Relaxed crystal structures

HgZr(AsO4)2 (C2/m), relaxed in r2SCAN:
{"group": "C2/m", "cell": {"a": 8.929, "b": 5.676, "c": 7.614, "beta": 99.94}, "sites": [["Hg", "2a", 0, 0, 0], ["Zr", "2c", 0, 0, 0.5], ["As", "4i", 0.3255, 0, 0.2772], ["O", "4i", 0.2107, 0, 0.4294], ["O", "4i", 0.2294, 0, 0.0655], ["O", "8j", 0.0627, 0.259, 0.6964]]}

BaZr(AsO4)2 (C2/m), relaxed in r2SCAN:
{"group": "C2/m", "cell": {"a": 8.633, "b": 5.589, "c": 7.992, "beta": 93.53}, "sites": [["Ba", "2c", 0, 0, 0.5], ["Zr", "2a", 0, 0, 0], ["As", "4i", 0.3689, 0, 0.2182], ["O", "4i", 0.233, 0, 0.0586], ["O", "4i", 0.3069, 0, 0.4104], ["O", "8j", 0.4801, 0.2473, 0.1933]]}

ZrGeO4 (P2/c), relaxed in r2SCAN:
{"group": "P2/c", "cell": {"a": 4.788, "b": 5.237, "c": 5.004, "beta": 97.67}, "sites": [["Zr", "2f", 0.5, 0.7215, 0.25], ["Ge", "2e", 0, 0.176, 0.25], ["O", "4g", 0.2299, 0.9226, 0.4849], ["O", "4g", 0.2569, 0.406, 0.404]]}

CdZrTeO6 (P312), relaxed in r2SCAN:
{"group": "P312", "cell": {"a": 5.37, "c": 4.747}, "sites": [["Cd", "1a", 0, 0, 0], ["Zr", "1d", "1/3", "2/3", 0.5], ["Te", "1f", "2/3", "1/3", 0.5], ["O", "6l", 0.3759, 0.0236, 0.2763]]}

HgZrTeO6 (P312), relaxed in r2SCAN:
{"group": "P312", "cell": {"a": 5.413, "c": 4.821}, "sites": [["Hg", "1a", 0, 0, 0], ["Zr", "1d", "1/3", "2/3", 0.5], ["Te", "1f", "2/3", "1/3", 0.5], ["O", "6l", 0.3813, 0.0233, 0.2796]]}

YZr2TaO8 (I-42m), relaxed in r2SCAN:
{"group": "I-42m", "cell": {"a": 5.132, "c": 10.741}, "sites": [["Y", "2a", 0, 0, 0], ["Zr", "4d", 0, 0.5, 0.25], ["Ta", "2b", 0, 0, 0.5], ["O", "8i", 0.2179, 0.2179, 0.4048], ["O", "8i", 0.223, 0.223, 0.1601]]}

YZr2TaO8 (Fmm2), relaxed in r2SCAN:
{"group": "Fmm2", "cell": {"a": 7.046, "b": 7.475, "c": 10.76}, "sites": [["Y", "4a", 0, 0, 0], ["Ta", "4a", 0, 0, 0.5233], ["Zr", "8b", 0.25, 0.25, 0.2518], ["O", "8d", 0.2043, 0, 0.411], ["O", "8c", 0, 0.2316, 0.5996], ["O", "8d", 0.24, 0, 0.1625], ["O", "8c", 0, 0.2095, 0.841]]}

HgZrV2O8 (I-4), relaxed in r2SCAN:
{"group": "I-4", "cell": {"a": 4.934, "c": 11.175}, "sites": [["V", "2a", 0, 0, 0], ["Hg", "2b", 0, 0, 0.5], ["V", "2c", 0, 0.5, 0.25], ["Zr", "2d", 0, 0.5, 0.75], ["O", "8g", 0.2532, 0.1401, 0.0872], ["O", "8g", 0.8304, 0.7593, 0.3219]]}

SrZrV2O8 (I-4), relaxed in r2SCAN:
{"group": "I-4", "cell": {"a": 5.001, "c": 11.332}, "sites": [["V", "2a", 0, 0, 0], ["Sr", "2b", 0, 0, 0.5], ["V", "2c", 0, 0.5, 0.25], ["Zr", "2d", 0, 0.5, 0.75], ["O", "8g", 0.2525, 0.124, 0.0878], ["O", "8g", 0.834, 0.7593, 0.3189]]}
